Relaxed structures from a DFT study of these cases:
- Ge in place of one Ni atom 0.3 Å below the Ni/Si-terminated NiSi(111) surface; axes b < a < c
- Ge in place of one Ni atom 0.5 Å below the Ni/Si-terminated NiSi(111) surface; axes b < a < c
- Ge in place of one Ni atom 1.7 Å below the Ni/Si-terminated NiSi(111) surface; axes b < a < c
- Ge in place of one Ni atom 4.0 Å below the Ni/Si-terminated NiSi(111) surface; axes b < a < c

They can include metastable forms, forms that only their symmetry keeps from distorting, and reference structures, such as a clean host or a free molecule. Many lattices were held, and may come from another functional. Learned potentials proposed many of the starting structures, and made any amorphous part.

A slab (1 Ge, 35 Ni and 40 Si atoms), relaxed in rev-vdW-DF2 with the first 26 atoms held:
76
Lattice="10.154 0 0 -0.47 7.5943 0 0 0 24.3" pbc="T T F"
Si 8.977 0.833 5.5
Si 3.665 4.63 5.5
Ni 1.128 0.699 5.714
Ni 5.97 4.496 5.714
Si 5.958 2.223 5.849
Si 0.646 6.02 5.849
Si 3.379 1.497 5.925
Si 8.221 5.294 5.925
Ni 8.209 3.022 6.06
Ni 2.897 6.819 6.06
Si 0.36 2.887 6.274
Si 5.202 6.684 6.274
Ni 7.278 0.711 7.01
Ni 1.966 4.508 7.01
Ni 4.285 3.147 7.279
Ni 9.127 6.944 7.279
Si 1.049 0.97 8.015
Si 5.891 4.768 8.015
Ni 3.354 0.836 8.229
Ni 8.196 4.633 8.229
Si 5.605 1.635 8.44
Si 8.184 2.361 8.365
Si 0.293 5.432 8.44
Si 2.872 6.158 8.365
Ni 0.281 3.159 8.575
Ni 5.123 6.956 8.575
Si 2.584 3.02 8.764
Si 7.427 6.813 8.776
Ni 9.5 0.856 9.547
Ni 4.191 4.645 9.554
Ni 6.48 3.291 9.822
Ni 1.186 7.094 9.804
Si 3.249 1.143 10.511
Si 8.065 4.93 10.529
Ni 0.237 4.798 10.73
Ni 5.563 1.003 10.776
Si 7.809 1.777 10.941
Si 0.206 2.53 10.882
Si 2.495 5.566 10.934
Si 5.073 6.309 10.891
Ni 2.464 3.301 11.075
Ni 7.305 7.094 11.094
Si 9.623 6.971 11.304
Si 4.777 3.18 11.355
Ni 1.529 1.002 12.011
Ni 6.377 4.793 12.094
Ni 8.666 3.45 12.281
Ni 3.368 7.256 12.255
Si 0.141 5.088 13.026
Si 5.403 1.289 13.101
Ni 7.713 1.134 13.217
Ni 2.439 4.934 13.224
Si 9.985 1.922 13.419
Si 2.403 2.663 13.383
Si 4.665 5.737 13.436
Si 7.226 6.474 13.424
Ni 9.497 7.255 13.606
Ni 4.674 3.449 13.68
Si 1.675 7.124 13.765
Si 7.012 3.305 13.936
Ni 8.578 4.968 14.494
Ni 3.689 1.172 14.581
Ni 0.691 3.595 14.768
Ni 5.498 7.393 14.856
Si 7.596 1.21 15.587
Si 2.129 5.21 15.607
Ni 4.494 5.191 15.647
Ni 9.868 1.346 15.687
Si 1.893 2.061 16.023
Si 4.048 3.032 16.026
Si 6.907 5.907 15.959
Si 9.313 6.664 15.96
Ni 1.326 7.393 15.959
Si 8.966 3.393 16.14
Si 3.607 7.196 16.289
Ge 6.39 3.513 16.662

A slab (1 Ge, 35 Ni and 40 Si atoms), relaxed in rev-vdW-DF2 with the first 26 atoms held:
76
Lattice="10.154 0 0 -0.47 7.5943 0 0 0 24.3" pbc="T T F"
Si 8.977 0.833 5.5
Si 3.665 4.63 5.5
Ni 1.128 0.699 5.714
Ni 5.97 4.496 5.714
Si 5.958 2.223 5.849
Si 0.646 6.02 5.849
Si 3.379 1.497 5.925
Si 8.221 5.294 5.925
Ni 8.209 3.022 6.06
Ni 2.897 6.819 6.06
Si 0.36 2.887 6.274
Si 5.202 6.684 6.274
Ni 7.278 0.711 7.01
Ni 1.966 4.508 7.01
Ni 4.285 3.147 7.279
Ni 9.127 6.944 7.279
Si 1.049 0.97 8.015
Si 5.891 4.768 8.015
Ni 3.354 0.836 8.229
Ni 8.196 4.633 8.229
Si 5.605 1.635 8.44
Si 8.184 2.361 8.365
Si 0.293 5.432 8.44
Si 2.872 6.158 8.365
Ni 0.281 3.159 8.575
Ni 5.123 6.956 8.575
Si 2.585 3.022 8.773
Si 7.427 6.81 8.766
Ni 9.502 0.858 9.545
Ni 4.189 4.648 9.557
Ni 6.479 3.292 9.813
Ni 1.183 7.095 9.804
Si 3.242 1.142 10.523
Si 8.07 4.928 10.525
Ni 0.242 4.803 10.742
Ni 5.56 1.002 10.77
Si 7.81 1.78 10.934
Si 0.214 2.53 10.881
Si 2.498 5.574 10.942
Si 5.069 6.311 10.898
Ni 2.462 3.304 11.092
Ni 7.303 7.088 11.068
Si 4.78 3.179 11.349
Si 9.621 6.978 11.307
Ni 1.529 1.014 12.035
Ni 6.379 4.789 12.081
Ni 8.677 3.457 12.27
Ni 3.376 7.259 12.274
Si 5.416 1.298 13.098
Si 0.133 5.091 13.052
Ni 7.722 1.116 13.175
Ni 2.43 4.941 13.231
Si 2.385 2.68 13.425
Si 7.226 6.473 13.396
Si 9.979 1.945 13.455
Si 4.664 5.727 13.468
Ni 9.502 7.276 13.602
Ni 4.691 3.453 13.673
Si 1.681 7.132 13.784
Si 7.028 3.283 13.91
Ni 8.552 5.016 14.503
Ni 3.714 1.201 14.597
Ni 0.653 3.611 14.828
Ni 5.515 7.392 14.847
Si 7.657 1.107 15.569
Si 2.178 5.184 15.622
Ni 9.907 1.404 15.733
Ni 4.576 5.19 15.707
Si 9.315 6.73 15.949
Si 1.973 2.139 16.03
Si 4.28 3.006 16.03
Si 8.463 3.31 16.032
Si 6.904 5.874 15.998
Ni 1.358 7.426 15.974
Si 3.62 7.179 16.263
Ge 6.277 3.841 17.45

A slab (1 Ge, 35 Ni and 40 Si atoms), relaxed in rev-vdW-DF2 with the first 26 atoms held:
76
Lattice="10.154 0 0 -0.47 7.5943 0 0 0 24.3" pbc="T T F"
Si 8.977 0.833 5.5
Si 3.665 4.63 5.5
Ni 1.128 0.699 5.714
Ni 5.97 4.496 5.714
Si 5.958 2.223 5.849
Si 0.646 6.02 5.849
Si 3.379 1.497 5.925
Si 8.221 5.294 5.925
Ni 8.209 3.022 6.06
Ni 2.897 6.819 6.06
Si 0.36 2.887 6.274
Si 5.202 6.684 6.274
Ni 7.278 0.711 7.01
Ni 1.966 4.508 7.01
Ni 4.285 3.147 7.279
Ni 9.127 6.944 7.279
Si 1.049 0.97 8.015
Si 5.891 4.768 8.015
Ni 3.354 0.836 8.229
Ni 8.196 4.633 8.229
Si 5.605 1.635 8.44
Si 8.184 2.361 8.365
Si 0.293 5.432 8.44
Si 2.872 6.158 8.365
Ni 0.281 3.159 8.575
Ni 5.123 6.956 8.575
Si 2.588 3.023 8.777
Si 7.429 6.819 8.779
Ni 9.502 0.849 9.555
Ni 4.199 4.647 9.551
Ni 6.501 3.291 9.802
Ni 1.164 7.091 9.817
Si 3.233 1.139 10.516
Si 8.094 4.938 10.519
Ni 5.559 0.999 10.736
Ni 0.254 4.808 10.779
Si 0.224 2.528 10.876
Si 2.514 5.581 10.911
Si 5.074 6.323 10.873
Si 7.802 1.763 10.961
Ni 2.479 3.302 11.099
Ni 7.315 7.097 11.106
Si 4.791 3.159 11.305
Si 9.627 6.987 11.373
Ni 6.371 4.802 12.021
Ni 1.535 1.022 12.052
Ni 8.672 3.452 12.266
Ni 3.401 7.259 12.253
Si 5.452 1.272 13.064
Si 0.093 5.055 13.106
Ni 2.406 4.93 13.169
Ni 7.765 1.137 13.31
Si 10.002 1.972 13.418
Si 4.66 5.707 13.434
Si 7.285 6.463 13.409
Si 2.36 2.683 13.459
Ni 4.638 3.442 13.586
Si 1.702 7.097 13.747
Ni 9.539 7.269 13.712
Si 6.975 3.319 13.79
Ni 3.71 1.154 14.528
Ni 8.533 4.935 14.576
Ni 5.467 7.356 14.823
Ni 0.634 3.544 14.976
Si 2.257 5.151 15.508
Si 7.254 1.412 15.653
Ni 4.547 5.133 15.69
Ge 9.825 1.177 15.866
Si 6.788 5.843 15.885
Ni 1.295 7.448 15.92
Si 4.513 2.885 15.973
Ni 6.676 3.592 16.018
Si 2.203 2.123 16.112
Si -0.109 5.669 16.196
Si 3.603 7.185 16.29
Si 8.907 3.653 16.678

A slab (1 Ge, 35 Ni and 40 Si atoms), relaxed in rev-vdW-DF2 with the first 26 atoms held:
76
Lattice="10.154 0 0 -0.47 7.5943 0 0 0 24.3" pbc="T T F"
Si 8.977 0.833 5.5
Si 3.665 4.63 5.5
Ni 1.128 0.699 5.714
Ni 5.97 4.496 5.714
Si 5.958 2.223 5.849
Si 0.646 6.02 5.849
Si 3.379 1.497 5.925
Si 8.221 5.294 5.925
Ni 8.209 3.022 6.06
Ni 2.897 6.819 6.06
Si 0.36 2.887 6.274
Si 5.202 6.684 6.274
Ni 7.278 0.711 7.01
Ni 1.966 4.508 7.01
Ni 4.285 3.147 7.279
Ni 9.127 6.944 7.279
Si 1.049 0.97 8.015
Si 5.891 4.768 8.015
Ni 3.354 0.836 8.229
Ni 8.196 4.633 8.229
Si 5.605 1.635 8.44
Si 8.184 2.361 8.365
Si 0.293 5.432 8.44
Si 2.872 6.158 8.365
Ni 0.281 3.159 8.575
Ni 5.123 6.956 8.575
Si 2.584 3.024 8.771
Si 7.429 6.821 8.775
Ni 9.506 0.852 9.554
Ni 4.198 4.639 9.553
Ni 6.489 3.287 9.828
Ni 1.184 7.095 9.801
Si 3.241 1.139 10.522
Si 8.084 4.932 10.52
Ni 5.55 0.995 10.734
Ni 0.25 4.799 10.743
Si 0.221 2.526 10.888
Si 2.508 5.571 10.925
Si 5.08 6.308 10.884
Si 7.817 1.77 10.956
Ni 2.471 3.305 11.09
Ni 7.324 7.097 11.1
Si 9.643 6.975 11.319
Si 4.785 3.185 11.369
Ni 1.553 1.03 12.049
Ni 6.386 4.819 12.055
Ni 8.687 3.461 12.275
Ni 3.399 7.238 12.258
Si 5.515 1.251 13.019
Si 0.139 5.056 13.067
Ni 2.469 4.945 13.226
Ni 7.791 1.146 13.275
Si 2.406 2.689 13.429
Si 7.277 6.466 13.418
Si 10.019 1.984 13.485
Si 4.697 5.735 13.514
Ni 9.523 7.279 13.599
Ni 4.681 3.433 13.684
Si 1.65 7.083 13.726
Si 7.002 3.326 13.82
Ni 8.617 4.979 14.582
Ni 0.787 3.638 14.89
Ni 5.597 7.414 14.873
Ge 3.954 1.214 14.983
Si 2.313 5.26 15.584
Si 7.589 1.399 15.666
Ni 9.959 1.364 15.695
Ni 4.682 5.231 15.781
Ni 1.488 7.486 15.948
Ni 6.749 3.645 16.019
Si 6.965 5.941 16.002
Si 9.433 6.715 15.957
Si 1.917 2.233 16.302
Si 9.025 3.38 16.295
Si 4.535 3.141 16.425
Si 3.686 6.983 16.789

A slab (1 Ge, 35 Ni and 40 Si atoms), relaxed in rev-vdW-DF2 with the first 26 atoms held:
76
Lattice="10.154 0 0 -0.47 7.5943 0 0 0 24.3" pbc="T T F"
Si 8.977 0.833 5.5
Si 3.665 4.63 5.5
Ni 1.128 0.699 5.714
Ni 5.97 4.496 5.714
Si 5.958 2.223 5.849
Si 0.646 6.02 5.849
Si 3.379 1.497 5.925
Si 8.221 5.294 5.925
Ni 8.209 3.022 6.06
Ni 2.897 6.819 6.06
Si 0.36 2.887 6.274
Si 5.202 6.684 6.274
Ni 7.278 0.711 7.01
Ni 1.966 4.508 7.01
Ni 4.285 3.147 7.279
Ni 9.127 6.944 7.279
Si 1.049 0.97 8.015
Si 5.891 4.768 8.015
Ni 3.354 0.836 8.229
Ni 8.196 4.633 8.229
Si 5.605 1.635 8.44
Si 8.184 2.361 8.365
Si 0.293 5.432 8.44
Si 2.872 6.158 8.365
Ni 0.281 3.159 8.575
Ni 5.123 6.956 8.575
Si 2.583 3.024 8.772
Si 7.425 6.818 8.773
Ni 9.503 0.853 9.548
Ni 4.191 4.642 9.551
Ni 6.486 3.292 9.804
Ni 1.189 7.096 9.812
Si 3.246 1.15 10.52
Si 8.067 4.941 10.519
Ni 0.231 4.796 10.733
Ni 5.564 1.015 10.788
Si 7.809 1.773 10.931
Si 0.219 2.52 10.896
Si 2.486 5.551 10.945
Si 5.05 6.332 10.876
Ni 2.452 3.3 11.091
Ni 7.307 7.093 11.096
Si 4.779 3.176 11.328
Si 9.638 6.98 11.316
Ni 6.354 4.825 12.039
Ni 1.561 1.04 12.073
Ni 3.347 7.25 12.238
Ni 8.673 3.46 12.254
Si 0.144 5.068 13.058
Ni 7.666 1.129 13.188
Si 5.263 1.274 13.178
Ni 2.447 4.939 13.269
Si 7.244 6.471 13.417
Si 9.938 1.945 13.466
Si 2.514 2.643 13.462
Si 4.664 5.786 13.453
Ni 4.682 3.496 13.608
Ni 9.502 7.267 13.591
Si 6.978 3.298 13.767
Si 1.664 7.13 13.765
Ni 8.558 4.947 14.494
Ni 0.674 3.606 14.836
Ni 5.558 7.411 14.838
Si 7.621 1.358 15.561
Ni 9.901 1.37 15.717
Si 2.161 5.213 15.677
Ni 4.533 5.241 15.69
Si 2.051 2.026 15.844
Si 4.265 3.019 15.887
Ni 6.602 3.579 15.949
Ni 1.318 7.385 15.944
Si 6.887 5.825 16.01
Si 9.231 6.708 15.962
Si 3.583 7.313 16.119
Si 8.941 3.421 16.247
Ge 5.7 1.327 17.156

A slab (1 Ge, 35 Ni and 40 Si atoms), relaxed in rev-vdW-DF2 with the first 26 atoms held:
76
Lattice="10.154 0 0 -0.47 7.5943 0 0 0 24.3" pbc="T T F"
Si 8.977 0.833 5.5
Si 3.665 4.63 5.5
Ni 1.128 0.699 5.714
Ni 5.97 4.496 5.714
Si 5.958 2.223 5.849
Si 0.646 6.02 5.849
Si 3.379 1.497 5.925
Si 8.221 5.294 5.925
Ni 8.209 3.022 6.06
Ni 2.897 6.819 6.06
Si 0.36 2.887 6.274
Si 5.202 6.684 6.274
Ni 7.278 0.711 7.01
Ni 1.966 4.508 7.01
Ni 4.285 3.147 7.279
Ni 9.127 6.944 7.279
Si 1.049 0.97 8.015
Si 5.891 4.768 8.015
Ni 3.354 0.836 8.229
Ni 8.196 4.633 8.229
Si 5.605 1.635 8.44
Si 8.184 2.361 8.365
Si 0.293 5.432 8.44
Si 2.872 6.158 8.365
Ni 0.281 3.159 8.575
Ni 5.123 6.956 8.575
Si 2.6 3.032 8.797
Si 7.416 6.844 8.77
Ni 9.51 0.816 9.551
Ni 4.199 4.661 9.568
Ni 6.502 3.308 9.796
Ni 1.186 7.09 9.826
Si 3.267 1.134 10.533
Si 8.06 5.016 10.451
Ni 5.578 1.004 10.771
Si 0.428 2.433 10.755
Ni 0.245 4.764 10.828
Si 7.803 1.703 10.855
Si 5.082 6.322 10.914
Si 2.517 5.591 10.978
Ni 2.531 3.317 11.154
Ni 7.342 7.082 11.168
Si 4.841 3.191 11.336
Si 9.667 6.948 11.371
Ni 1.591 1.012 12.102
Ni 6.431 4.833 12.093
Ge 8.748 3.432 12.33
Ni 3.426 7.275 12.303
Si 5.505 1.297 13.104
Si 0.271 5.17 13.242
Ni 7.799 1.193 13.317
Ni 2.522 4.957 13.286
Si 2.471 2.687 13.483
Si 4.731 5.801 13.547
Si 7.294 6.499 13.506
Ni 4.696 3.505 13.611
Si 0.008 1.899 13.666
Ni 9.552 7.263 13.664
Si 1.775 7.167 13.867
Si 6.932 3.358 14.004
Ni 3.833 1.209 14.621
Ni 8.654 5.028 14.712
Ni 5.65 7.448 14.936
Ni 0.831 3.647 14.984
Si 7.669 1.428 15.712
Si 2.348 5.225 15.711
Ni 4.708 5.209 15.784
Ni 10.046 1.421 15.879
Si 4.592 2.974 16.016
Si 2.194 2.131 16.108
Si 6.968 5.966 16.109
Si 9.418 6.792 16.074
Ni 1.482 7.443 16.061
Ni 6.806 3.663 16.166
Si 3.752 7.219 16.348
Si 9.086 3.423 16.395
